Relaxed crystal structures

Ba3MgTe2S3 (P63/m), relaxed in r2SCAN+rVV10:
{"group": "P6_3/m", "cell": {"a": 10.153, "c": 6.078}, "sites": [["Ba", "6h", 0.3416, 0.0062, 0.25], ["S", "6h", 0.2142, 0.2178, 0.25], ["Mg", "2b", 0, 0, 0], ["Te", "4f", "1/3", "2/3", 0.0216]]}

Ba6HfTe4S6 (P-3), relaxed in r2SCAN+rVV10:
{"group": "P-3", "cell": {"a": 10.143, "c": 6.047}, "sites": [["Ba", "6g", 0.3409, 0.0058, 0.2613], ["S", "6g", 0.2158, 0.2193, 0.2279], ["Hf", "1a", 0, 0, 0], ["Te", "2d", "1/3", "2/3", 0.0191], ["Te", "2d", "1/3", "2/3", 0.4783]]}

Ba3ZnTe2S3 (P63/m), relaxed in r2SCAN+rVV10:
{"group": "P6_3/m", "cell": {"a": 10.142, "c": 6.161}, "sites": [["Ba", "6h", 0.3413, 0.007, 0.25], ["S", "6h", 0.2247, 0.2291, 0.25], ["Zn", "2a", 0, 0, 0.25], ["Te", "4f", "1/3", "2/3", 0.0242]]}

Ba3BeTe2S3 (P63/mcm), relaxed in r2SCAN+rVV10:
{"group": "P6_3/mcm", "cell": {"a": 10.075, "c": 6.122}, "sites": [["Ba", "6g", 0.3386, 0, 0.25], ["Be", "2a", 0, 0, 0.25], ["Te", "4d", "1/3", "2/3", 0], ["S", "6g", 0.7932, 0, 0.25]]}

Ba3CaTe2S3 (P63/m), relaxed in r2SCAN+rVV10:
{"group": "P6_3/m", "cell": {"a": 10.136, "c": 6.257}, "sites": [["Ba", "6h", 0.3501, 0.0074, 0.25], ["S", "6h", 0.2306, 0.2345, 0.25], ["Ca", "2b", 0, 0, 0], ["Te", "4f", "1/3", "2/3", 0.0277]]}

LiBa6ScTe4S6 (P-3), relaxed in r2SCAN+rVV10:
{"group": "P-3", "cell": {"a": 10.151, "c": 6.068}, "sites": [["Ba", "6g", 0.342, 0.006, 0.2554], ["S", "6g", 0.2151, 0.2186, 0.2401], ["Sc", "1a", 0, 0, 0], ["Li", "1b", 0, 0, 0.5], ["Te", "2d", "1/3", "2/3", 0.0207], ["Te", "2d", "1/3", "2/3", 0.4781]]}

Ba3ScSbTeS3 (P-3), relaxed in r2SCAN+rVV10:
{"group": "P-3", "cell": {"a": 10.078, "c": 6.237}, "sites": [["Ba", "6g", 0.3571, 0.0069, 0.2549], ["S", "6g", 0.2051, 0.2086, 0.2497], ["Sc", "1a", 0, 0, 0], ["Sc", "1b", 0, 0, 0.5], ["Te", "2d", "1/3", "2/3", 0.0207], ["Sb", "2d", "1/3", "2/3", 0.4811]]}

Ba2SrMgTe2S3 (P21/m), relaxed in r2SCAN+rVV10:
{"group": "P2_1/m", "cell": {"a": 10.272, "b": 6.045, "c": 9.797, "beta": 121.93}, "sites": [["Sr", "2e", 0.3207, 0.25, 0.006], ["Ba", "2e", 1.0039, 0.25, 0.3536], ["Ba", "2e", 0.6533, 0.25, 0.6392], ["S", "2e", 0.2274, 0.25, 0.2364], ["S", "2e", 0.7949, 0.25, 0.9962], ["S", "2e", -0.0036, 0.25, 0.7686], ["Mg", "2a", 0, 0, 0], ["Te", "4f", 0.3492, 0.0193, 0.6987]]}

Ba3MgTe2S3 (P63/mcm), relaxed in r2SCAN+rVV10:
{"group": "P6_3/mcm", "cell": {"a": 10.127, "c": 6.047}, "sites": [["Ba", "6g", 0.3425, 0, 0.25], ["S", "6g", 0.785, 0, 0.25], ["Mg", "2b", 0, 0, 0], ["Te", "4d", "1/3", "2/3", 0]]}

Ba3MgTe2S3 (P63/m), relaxed in HSEsol:
{"group": "P6_3/m", "cell": {"a": 10.106, "c": 6.011}, "sites": [["Ba", "6h", 0.3398, 0.0061, 0.25], ["S", "6h", 0.2139, 0.2176, 0.25], ["Mg", "2b", 0, 0, 0], ["Te", "4f", "1/3", "2/3", 0.0215]]}

Ba3MgTe2S3 (P-62m), relaxed in r2SCAN+rVV10:
{"group": "P-62m", "cell": {"a": 10.164, "c": 6.071}, "sites": [["Ba", "3f", 0.3376, 0, 0], ["Ba", "3g", 0.6612, 0, 0.5], ["S", "3f", 0.784, 0, 0], ["S", "3g", 0.2157, 0, 0.5], ["Mg", "2e", 0, 0, 0.2498], ["Te", "4h", "1/3", "2/3", 0.2293]]}

Ba3MgTe2S3 (P63/m), relaxed in r2SCAN+rVV10:
{"group": "P6_3/m", "cell": {"a": 10.167, "c": 6.188}, "sites": [["Ba", "6h", 0.3469, 0.0069, 0.25], ["S", "6h", 0.2335, 0.2375, 0.25], ["Mg", "2a", 0, 0, 0.25], ["Te", "4f", "1/3", "2/3", 0.0253]]}

Ba3MgTe2S3 (Imm2), relaxed in r2SCAN+rVV10:
{"group": "Imm2", "cell": {"a": 14.514, "b": 4.728, "c": 8.444}, "sites": [["Mg", "2a", 0, 0, 0], ["S", "2b", 0, 0.5, 0.953], ["S", "4c", 0.1445, 0, 0.1624], ["Ba", "2b", 0, 0.5, 0.3271], ["Ba", "4c", 0.2977, 0, 0.4194], ["Te", "4c", 0.0948, 0, 0.6374]]}

Ba3MgTe2S3 (P21), relaxed in r2SCAN+rVV10:
{"group": "P2_1", "cell": {"a": 9.768, "b": 6.384, "c": 9.79, "beta": 115.19}, "sites": [["Ba", "2a", 0.3503, 0.2796, -0.0267], ["Ba", "2a", 0.0011, 0.25, 0.364], ["Ba", "2a", 0.6684, 0.2272, 0.6473], ["S", "2a", 0.1908, 0.2748, 0.1892], ["S", "2a", 0.0059, 0.2725, 0.7701], ["Te", "2a", 0.7368, 0.2767, 0.0081], ["Mg", "2a", 0.0043, 0.0212, 0.0006], ["Te", "2a", 0.3341, 0.0435, 0.6494], ["S", "2a", 0.328, 0.427, 0.629]]}
